Relaxed surfaces of Ga3Sb4Mg4Se4In (Pm)

Miller indices refer to the conventional cell with roughly a = 6.1 Å, b = 4.3 Å, c = 17.1 Å, beta = 90.1°. A slab's termination, or an adsorbate's site, needn't be the most stable one. Unless it was free, the lattice is the bulk crystal's, which may come from another functional.

A (001) slab (3 Ga, 1 In, 4 Mg, 4 Sb and 4 Se atoms), relaxed in r2SCAN+rVV10 with the first 6 atoms held:
16
Lattice="4.3091 0 0 0 6.0887 0 0 0 29.4363" pbc="T T F"
Sb 0 1.534 11.513
Ga 2.155 3.049 11.525
In 0 5.947 13.749
Sb 2.155 4.237 13.864
Se 0 1.172 16.114
Mg 2.155 2.61 16.136
Sb 0 1.321 6.951
Ga 2.155 2.604 7.718
Ga 0 0.051 9.302
Sb 2.155 4.607 9.397
Mg 0 5.618 18.098
Se 2.155 4.159 18.193
Se 0 1.112 20.168
Mg 2.155 2.581 20.29
Mg 0 5.247 21.804
Se 2.155 4.081 22.348

A (214) slab (15 Ga, 5 In, 20 Mg, 20 Sb and 20 Se atoms), relaxed in r2SCAN+rVV10 with the first 16 atoms held:
80
Lattice="10.552 0 0 3.5112 19.8379 0 0 0 23.248" pbc="T T F"
Mg 3.248 8.006 11.525
Se 7.693 10.349 11.525
Mg 10.288 10.463 11.52
Se 4.193 12.806 11.542
Mg 6.8 12.769 11.47
Sb 7.724 3.031 11.643
Mg 6.785 5.663 11.635
Se 11.209 8.044 11.623
In 10.47 2.854 11.717
Se 4.195 5.609 11.683
Sb 11.369 15.11 11.671
Ga 3.443 15.221 11.716
Sb 0.885 0.233 11.777
Ga 3.519 0.247 11.778
Sb 7.909 17.591 11.769
Ga 10.548 17.598 11.775
Sb 4.165 5.383 6.849
Sb 7.855 2.556 7.12
Sb 0.765 0.169 7.178
Se 3.989 12.681 7.196
Sb 7.719 17.519 7.181
Se 11.112 7.964 7.268
Se 7.561 10.395 7.254
Se 11.077 15.303 7.251
In 6.735 5.047 7.726
Mg 3.024 7.756 7.73
Mg 10.001 10.13 7.72
Mg 6.432 12.571 7.707
Mg 2.994 14.909 7.702
Ga 10.337 2.474 7.933
Ga 3.25 0.012 7.958
Ga 10.192 17.431 7.97
In 3.54 4.246 9.344
Mg 10.251 14.012 9.33
Mg 10.303 6.912 9.438
Mg 6.747 9.209 9.357
Mg 3.219 11.635 9.39
Se 11.174 11.621 9.398
Se 7.659 14.058 9.388
Ga 7.091 1.614 9.499
Sb 11.311 4.304 9.479
Se 7.705 6.811 9.507
Se 4.155 9.239 9.47
Sb 4.34 16.429 9.545
Ga 6.964 16.496 9.536
Ga 3.573 18.943 9.532
Sb 4.449 1.579 9.65
Sb 11.472 18.94 9.661
Se 4.233 9.2 13.586
Se 11.314 11.61 13.629
Se 7.765 6.801 13.723
Mg 10.358 6.759 13.749
Mg 6.816 9.195 13.693
Sb 7.916 13.938 13.731
Se 11.257 4.318 13.849
Mg 3.296 4.361 13.819
Mg 3.387 11.632 13.761
In 6.902 1.624 13.936
Sb 4.136 1.685 13.896
Ga 10.553 14.001 13.925
Sb 4.413 16.376 13.899
Sb 11.441 18.841 13.936
Ga 7.072 16.408 14.033
Ga 3.539 18.902 14.057
Mg 6.615 5.192 15.327
Mg 3.124 7.718 15.319
Mg 10.171 10.111 15.329
Ga 6.653 12.444 15.411
Mg 10.174 2.639 15.483
Ga 3.283 14.739 15.587
Ga 10.282 17.185 15.603
Se 11.233 7.921 15.846
Se 7.698 10.305 15.844
In 6.601 19.74 15.761
Se 4.203 5.539 15.885
Se 7.729 3.048 16.021
Sb 11.314 14.865 16.311
Sb 0.42 0.14 16.429
Sb 4.258 12.476 16.352
Sb 7.805 17.304 16.432

A (010) slab (9 Ga, 3 In, 12 Mg, 12 Sb and 12 Se atoms), relaxed in r2SCAN+rVV10 with the first 16 atoms held:
48
Lattice="6.0887 0 0 -0.0246 17.153 0 0 0 25.1127" pbc="T T F"
Ga 3.049 1.01 11.479
Sb 4.237 3.349 11.479
Mg 2.61 5.621 11.479
Se 4.177 7.674 11.479
Mg 2.581 9.713 11.479
Se 4.206 11.751 11.479
Ga 2.906 13.926 11.479
Sb 4.548 16.002 11.479
Sb 1.534 0.997 13.634
In 5.947 3.233 13.634
Se 1.172 5.598 13.634
Mg 5.619 7.591 13.634
Se 1.133 9.618 13.634
Mg 5.675 11.682 13.634
Sb 1.405 13.807 13.634
Ga -0.017 16.011 13.634
Sb 4.516 3.217 6.627
Sb 4.745 16.001 6.872
Se 4.228 7.603 7.201
Se 4.27 11.828 7.195
Ga 3.432 1.033 7.536
Mg 3.058 5.391 7.604
Mg 2.991 9.693 7.728
Ga 3.328 13.997 7.729
In 5.789 3.228 9.133
Sb 1.501 1.047 9.326
Se 1.163 5.519 9.336
Mg 5.634 7.537 9.305
Mg 5.682 11.692 9.333
Ga 6.005 16.075 9.251
Se 1.09 9.615 9.394
Sb 1.337 13.859 9.36
Se 4.134 7.631 15.719
Se 4.188 11.769 15.742
Sb 4.197 3.284 15.84
Mg 2.598 5.578 15.814
Mg 2.59 9.714 15.802
Sb 4.522 15.988 15.779
Ga 2.961 0.953 15.885
Ga 2.828 13.915 15.873
Mg 6.014 7.56 17.405
Mg 0.032 11.819 17.432
In 0.259 3.134 17.523
Ga 0.404 16.018 17.518
Se 1.185 9.635 17.903
Se 1.261 5.511 17.992
Sb 1.683 13.885 18.244
Sb 1.784 0.965 18.309
